Relaxed structures from a DFT study of a free-standing (100) film of 8 cation layers cut from tetragonal (P42/nmc) Hf0.5Zr0.5O2; indexed on a 3.6 × 3.6 × 5.2 Å cell, Hf and Zr in alternate planes, bare

They can include metastable forms, forms that only their symmetry keeps from distorting, and reference structures, such as a clean host or a free molecule. Many lattices were held, and may come from another functional. Learned potentials proposed many of the starting structures, and made any amorphous part.

A film (8 Hf, 32 O and 8 Zr atoms), relaxed in r2SCAN+rVV10:
48
Lattice="5.1805 0 0 0 7.1601 0 0 0 27.1" pbc="T T F"
O 0.255 1.766 7.024
O 0.273 5.4 7.031
O 2.69 1.777 7.088
O 2.695 5.392 7.1
Hf 1.405 0.014 7.427
Zr 1.405 3.57 7.402
Hf 4.05 1.785 8.58
Zr 4.061 5.381 8.576
O 5.169 3.565 8.822
O 0.017 0.021 8.875
O 2.689 0.023 8.977
O 2.668 3.563 8.976
O 3.697 1.816 10.714
O 3.666 5.353 10.722
O 1.153 5.353 10.833
O 1.192 1.811 10.863
Hf 2.214 3.591 11.054
Zr 2.188 7.153 11.051
Zr 4.906 1.803 12.372
Hf 4.882 5.363 12.364
O 0.776 3.602 12.599
O 0.729 7.145 12.565
O 3.442 3.599 12.665
O 3.408 7.146 12.674
O 4.33 1.776 14.436
O 4.365 5.389 14.428
O 1.815 1.773 14.501
O 1.863 5.391 14.536
Hf 2.889 0.013 14.737
Zr 2.866 3.572 14.73
Hf 0.377 1.783 16.047
Zr 0.404 5.383 16.05
O 1.399 3.564 16.238
O 1.438 0.022 16.268
O 4.105 0.023 16.379
O 4.075 3.559 16.387
O 5.104 1.812 18.125
O 5.082 5.352 18.124
O 2.574 5.354 18.226
O 2.602 1.81 18.279
Hf 3.721 3.59 18.521
Zr 3.71 7.154 18.525
Zr 1.186 1.805 19.699
Hf 1.186 5.361 19.674
O 5.081 3.599 20.013
O 5.076 7.144 20.002
O 2.336 3.609 20.076
O 2.317 7.135 20.069
